Relaxed structures: I41/a ZrGeO4(001) on Fm-3m BaS(100)

4 cells of ZrGeO4(001) on 5 of BaS(100), with [010] along [01-3]; the film is strained by +3.7% and +3.7% in the plane and −2.8% along its normal. The learned potential PET-MAD placed the film on the substrate, for up to three pairs of terminations. DFT then relaxed up to 6 Å on each side of the interface, with the rest of the substrate held and the rest of the film rigid, and the same atoms of each slab alone.

The interface (30 Ba, 28 Ge, 112 O, 30 S and 28 Zr atoms), relaxed in r2SCAN+rVV10:
228
Lattice="4.517 9.034 0 -9.034 4.517 0 0 0 50.4" pbc="T T F"
Ba -2.255 2.259 7.367
S -9.032 4.519 7.373
S -4.515 4.519 7.373
S 0.002 4.519 7.373
Ba -6.772 6.776 7.367
Ba -2.255 6.776 7.367
Ba 2.262 6.776 7.367
S -4.515 9.036 7.373
S 0.002 9.036 7.373
Ba -2.255 11.293 7.367
S -2.257 2.264 10.499
Ba -9.03 4.521 10.507
Ba -4.513 4.521 10.507
Ba 0.004 4.521 10.507
S -6.774 6.781 10.499
S -2.257 6.781 10.499
S 2.26 6.781 10.499
Ba -4.513 9.038 10.507
Ba 0.004 9.038 10.507
S -2.257 11.298 10.499
S 0 0 13.716
Ba -2.259 2.259 13.716
S -4.517 4.517 13.716
S 0 4.517 13.716
Ba -6.775 6.776 13.716
Ba -2.259 6.776 13.716
Ba 2.259 6.776 13.716
S -4.517 9.034 13.716
S 0 9.034 13.716
Ba -2.258 11.293 13.716
Ba 0 0 16.91
S -2.259 2.259 16.91
Ba -4.517 4.517 16.91
Ba 0 4.517 16.91
S -6.775 6.776 16.91
S -2.259 6.776 16.91
S 2.259 6.776 16.91
Ba -4.517 9.034 16.91
Ba 0 9.034 16.91
S -2.258 11.293 16.91
Ba -2.223 6.792 20.019
Ba -2.238 11.275 20.024
Ba -2.261 2.26 20.102
S -4.556 4.483 20.074
S 0.045 4.509 20.076
Ba 2.25 6.732 20.146
Ba -6.759 6.792 20.129
S -4.515 13.464 20.136
S 0.022 9.044 20.224
S -4.482 9.101 20.196
S -2.14 6.671 22.931
S -2.336 2.257 23.158
Ba -4.418 4.707 23.217
S -6.824 6.681 23.176
Ba -0.175 0.097 23.3
Ba -0.032 4.402 23.352
Ba -4.286 8.821 23.604
Ba 0.03 8.91 23.686
S 2.425 6.379 23.904
S -2.25 11.701 24.233
O -2.088 8.908 25.267
O -8.397 4.715 25.844
O 2.091 8.31 25.868
O -5.744 8.626 25.881
O -3.84 1.96 26.05
O -0.047 3.562 25.971
O -4.551 5.631 25.954
O -1.325 6.267 25.956
Ge -3.045 12.21 26.201
Zr 2.7 6.249 26.522
Ge -5.23 7.148 26.687
Ge 1.464 9.605 26.845
Zr 0.366 1.812 26.948
Zr -4.168 3.787 26.947
Ge -0.704 4.948 26.893
Zr -1.831 8.075 26.89
O -4.356 11.177 26.859
O -6.231 3.574 27.393
O -1.628 1.377 27.641
O -2.147 4.105 27.637
O 0.78 5.762 27.563
O -6.639 6.451 27.577
O -3.839 7.827 27.646
O 0.121 8.674 27.662
O 2.487 7.513 28.444
O -6.029 9.176 28.531
O -2.179 9.737 28.482
O -3.965 2.367 28.606
O 0.184 3.124 28.619
O -8.416 4.706 28.563
O -4.387 5.181 28.609
O -1.539 6.653 28.623
Zr -6.425 4.917 29.343
Zr 0.467 7.161 29.345
Ge 3.809 8.305 29.332
Zr -1.878 2.658 29.415
Ge 1.641 3.865 29.368
Ge -2.989 5.981 29.407
Zr -4.098 9.323 29.355
Ge -0.81 10.503 29.355
O -4.383 11.422 30.09
O 0.751 5.164 30.224
O -6.64 6.95 30.186
O -3.792 7.369 30.23
O 0.071 9.188 30.216
O 2.937 9.629 30.205
O -1.614 11.908 30.163
O -2.17 4.636 30.261
O -3.268 2.414 31.093
O -0.435 2.852 31.093
O -7.785 4.673 31.093
O -4.952 5.111 31.093
O -1.01 6.931 31.093
O 1.824 7.369 31.093
O -5.527 9.19 31.093
O -2.693 9.628 31.093
Ge 0.408 1.504 31.939
Ge -4.109 3.763 31.939
Zr -0.72 4.892 31.937
Ge 2.666 6.021 31.939
Zr -5.237 7.15 31.937
Ge -1.851 8.28 31.939
Zr 1.538 9.409 31.937
Zr -2.979 11.667 31.937
O -0.942 0.662 32.783
O -5.458 2.921 32.783
O -2.76 4.604 32.783
O 1.317 5.179 32.783
O -7.277 6.863 32.783
O -3.2 7.438 32.783
O -0.502 9.121 32.783
O -5.019 11.38 32.783
O -3.2 1.793 33.657
O -0.503 3.473 33.657
O -7.717 4.051 33.657
O -5.02 5.731 33.657
O -0.941 6.31 33.657
O 1.756 7.99 33.657
O -5.458 8.568 33.657
O -2.761 10.248 33.657
Ge -1.851 2.634 34.504
Zr 1.538 3.764 34.503
Ge -6.368 4.892 34.504
Zr -2.979 6.022 34.503
Ge 0.407 7.151 34.504
Zr 3.796 8.281 34.503
Ge -4.11 9.409 34.504
Zr -0.721 10.539 34.503
O -1.01 1.284 35.349
O -5.527 3.543 35.349
O -2.693 3.983 35.349
O 1.249 5.801 35.349
O -7.21 6.241 35.349
O -3.268 8.06 35.349
O -0.434 8.5 35.349
O -4.951 10.758 35.349
O 0.12 3.544 36.224
O -4.397 5.802 36.224
O -1.564 6.24 36.224
O 2.378 8.061 36.224
O -6.081 8.499 36.224
O -2.139 10.319 36.224
O 0.695 10.757 36.224
O -3.822 13.016 36.224
Zr 0.409 1.504 37.068
Zr -4.108 3.762 37.068
Ge -0.722 4.892 37.07
Zr 2.668 6.021 37.068
Ge -5.239 7.151 37.07
Zr -1.849 8.279 37.068
Ge 1.537 9.409 37.07
Ge -2.98 11.668 37.07
O -1.631 1.216 37.914
O -6.148 3.475 37.914
O -2.071 4.05 37.914
O 0.627 5.733 37.914
O -6.588 6.309 37.914
O -3.89 7.992 37.914
O 0.188 8.567 37.914
O -4.329 10.826 37.914
O -3.876 2.353 38.816
O 0.174 2.915 38.814
O -8.393 4.611 38.816
O -4.343 5.173 38.814
O -1.618 6.87 38.816
O 2.433 7.432 38.814
O -6.135 9.128 38.816
O -2.084 9.69 38.814
Ge 1.536 3.763 39.633
Ge -2.981 6.021 39.633
Ge 3.795 8.28 39.633
Ge -0.722 10.538 39.633
Zr -1.851 2.633 39.651
Zr -6.367 4.891 39.651
Zr 0.408 7.15 39.651
Zr -4.109 9.408 39.651
O -2.131 4.651 40.419
O 0.684 5.132 40.418
O -6.648 6.91 40.419
O -3.833 7.391 40.418
O 0.128 9.168 40.419
O 2.942 9.649 40.418
O -4.389 11.427 40.419
O -1.575 11.908 40.418
O -3.341 2.36 41.461
O -0.366 2.906 41.459
O -7.858 4.619 41.461
O -4.883 5.165 41.459
O -1.082 6.877 41.461
O 1.893 7.423 41.459
O -5.599 9.136 41.461
O -2.624 9.682 41.459
Zr -0.724 4.892 42.112
Zr -5.241 7.15 42.112
Zr 1.535 9.409 42.112
Zr -2.982 11.667 42.112
Ge 0.406 1.504 42.35
Ge -4.112 3.763 42.35
Ge 2.664 6.021 42.35
Ge -1.853 8.28 42.35
O -1.119 0.843 43.027
O -5.636 3.102 43.027
O -2.588 4.425 43.029
O 1.14 5.36 43.027
O -7.105 6.683 43.029
O -3.377 7.619 43.027
O -0.33 8.942 43.029
O -4.847 11.2 43.029

The strained slab of I41/a ZrGeO4(001) alone (28 Ge, 112 O and 28 Zr atoms), relaxed in r2SCAN+rVV10:
168
Lattice="4.517 9.034 0 -9.034 4.517 0 0 0 30.24" pbc="T T F"
O -3.625 1.872 6.597
O -0.041 3.342 6.597
O -8.142 4.13 6.597
O -4.559 5.6 6.597
O -1.366 6.388 6.598
O 2.217 7.859 6.597
O -5.883 8.647 6.597
O -2.3 10.117 6.597
Ge -0.704 4.865 7.275
Ge -5.221 7.124 7.275
Ge 1.555 9.382 7.275
Ge -2.963 11.64 7.275
Zr 0.425 1.477 7.502
Zr -4.092 3.736 7.502
Zr 2.683 5.994 7.502
Zr -1.833 8.253 7.502
O -1.562 1.117 8.163
O -6.079 3.376 8.162
O -2.105 4.097 8.163
O 0.696 5.634 8.163
O -6.622 6.355 8.162
O -3.82 7.893 8.163
O 0.154 8.614 8.163
O -4.364 10.872 8.163
O -3.85 2.329 9.202
O 0.183 2.884 9.202
O -8.367 4.588 9.202
O -4.333 5.143 9.202
O -1.591 6.846 9.201
O 2.442 7.401 9.202
O -6.109 9.105 9.202
O -2.075 9.66 9.202
Zr -1.833 2.607 9.972
Ge 1.555 3.736 9.987
Zr -6.35 4.865 9.972
Ge -2.962 5.994 9.987
Zr 0.425 7.124 9.972
Ge 3.813 8.253 9.987
Zr -4.092 9.382 9.972
Ge -0.704 10.511 9.987
O -2.116 4.634 10.807
O 0.709 5.096 10.808
O -6.633 6.893 10.807
O -3.808 7.354 10.808
O 0.142 9.151 10.807
O 2.968 9.613 10.808
O -4.375 11.41 10.807
O -1.549 11.871 10.808
O -3.251 2.387 11.709
O -0.417 2.825 11.709
O -7.768 4.646 11.709
O -4.934 5.084 11.709
O -0.992 6.904 11.709
O 1.841 7.342 11.709
O -5.509 9.163 11.709
O -2.676 9.601 11.709
Ge 0.425 1.477 12.555
Ge -4.092 3.736 12.555
Zr -0.703 4.864 12.553
Ge 2.684 5.994 12.555
Zr -5.22 7.123 12.553
Ge -1.833 8.252 12.555
Zr 1.556 9.381 12.553
Zr -2.961 11.64 12.553
O -0.924 0.635 13.4
O -5.441 2.894 13.4
O -2.743 4.577 13.399
O 1.334 5.152 13.4
O -7.26 6.835 13.399
O -3.183 7.411 13.4
O -0.484 9.094 13.399
O -5.001 11.352 13.399
O -3.182 1.765 14.273
O -0.485 3.446 14.274
O -7.699 4.024 14.273
O -5.002 5.704 14.274
O -0.924 6.282 14.273
O 1.773 7.963 14.274
O -5.441 8.541 14.273
O -2.744 10.221 14.274
Ge -1.834 2.606 15.12
Zr 1.555 3.736 15.12
Ge -6.351 4.865 15.12
Zr -2.962 5.995 15.12
Ge 0.425 7.123 15.12
Zr 3.814 8.253 15.12
Ge -4.092 9.382 15.12
Zr -0.703 10.512 15.12
O -0.992 1.257 15.965
O -5.509 3.516 15.965
O -2.675 3.955 15.965
O 1.266 5.774 15.965
O -7.192 6.214 15.965
O -3.251 8.033 15.965
O -0.417 8.473 15.965
O -4.934 10.731 15.965
O 0.137 3.516 16.84
O -4.38 5.775 16.84
O -1.546 6.213 16.84
O 2.396 8.033 16.84
O -6.064 8.472 16.84
O -2.121 10.292 16.84
O 0.712 10.73 16.84
O -3.805 12.989 16.84
Zr 0.427 1.477 17.684
Zr -4.09 3.735 17.684
Ge -0.704 4.865 17.686
Zr 2.685 5.994 17.684
Ge -5.221 7.123 17.686
Zr -1.832 8.252 17.684
Ge 1.554 9.382 17.686
Ge -2.963 11.64 17.686
O -1.614 1.189 18.53
O -6.131 3.448 18.53
O -2.053 4.023 18.531
O 0.645 5.706 18.53
O -6.57 6.281 18.531
O -3.872 7.965 18.53
O 0.205 8.54 18.531
O -4.312 10.798 18.531
O -3.859 2.325 19.432
O 0.192 2.888 19.43
O -8.376 4.584 19.432
O -4.325 5.146 19.43
O -1.6 6.843 19.432
O 2.45 7.405 19.43
O -6.117 9.101 19.432
O -2.067 9.663 19.43
Ge 1.554 3.736 20.249
Ge -2.963 5.994 20.249
Ge 3.812 8.253 20.249
Ge -0.705 10.511 20.249
Zr -1.833 2.606 20.267
Zr -6.35 4.864 20.267
Zr 0.425 7.123 20.267
Zr -4.092 9.381 20.267
O -2.113 4.624 21.035
O 0.701 5.105 21.034
O -6.63 6.883 21.035
O -3.816 7.364 21.034
O 0.145 9.141 21.035
O 2.96 9.622 21.034
O -4.372 11.4 21.035
O -1.557 11.88 21.034
O -3.323 2.333 22.077
O -0.348 2.879 22.076
O -7.84 4.591 22.077
O -4.865 5.138 22.076
O -1.065 6.85 22.077
O 1.91 7.396 22.076
O -5.582 9.108 22.077
O -2.607 9.655 22.076
Zr -0.706 4.864 22.728
Zr -5.223 7.123 22.728
Zr 1.552 9.381 22.728
Zr -2.965 11.64 22.728
Ge 0.423 1.477 22.966
Ge -4.094 3.735 22.966
Ge 2.681 5.994 22.966
Ge -1.836 8.252 22.966
O -1.101 0.816 23.643
O -5.618 3.075 23.643
O -2.571 4.398 23.645
O 1.157 5.333 23.643
O -7.088 6.656 23.645
O -3.36 7.592 23.643
O -0.312 8.915 23.645
O -4.829 11.173 23.645
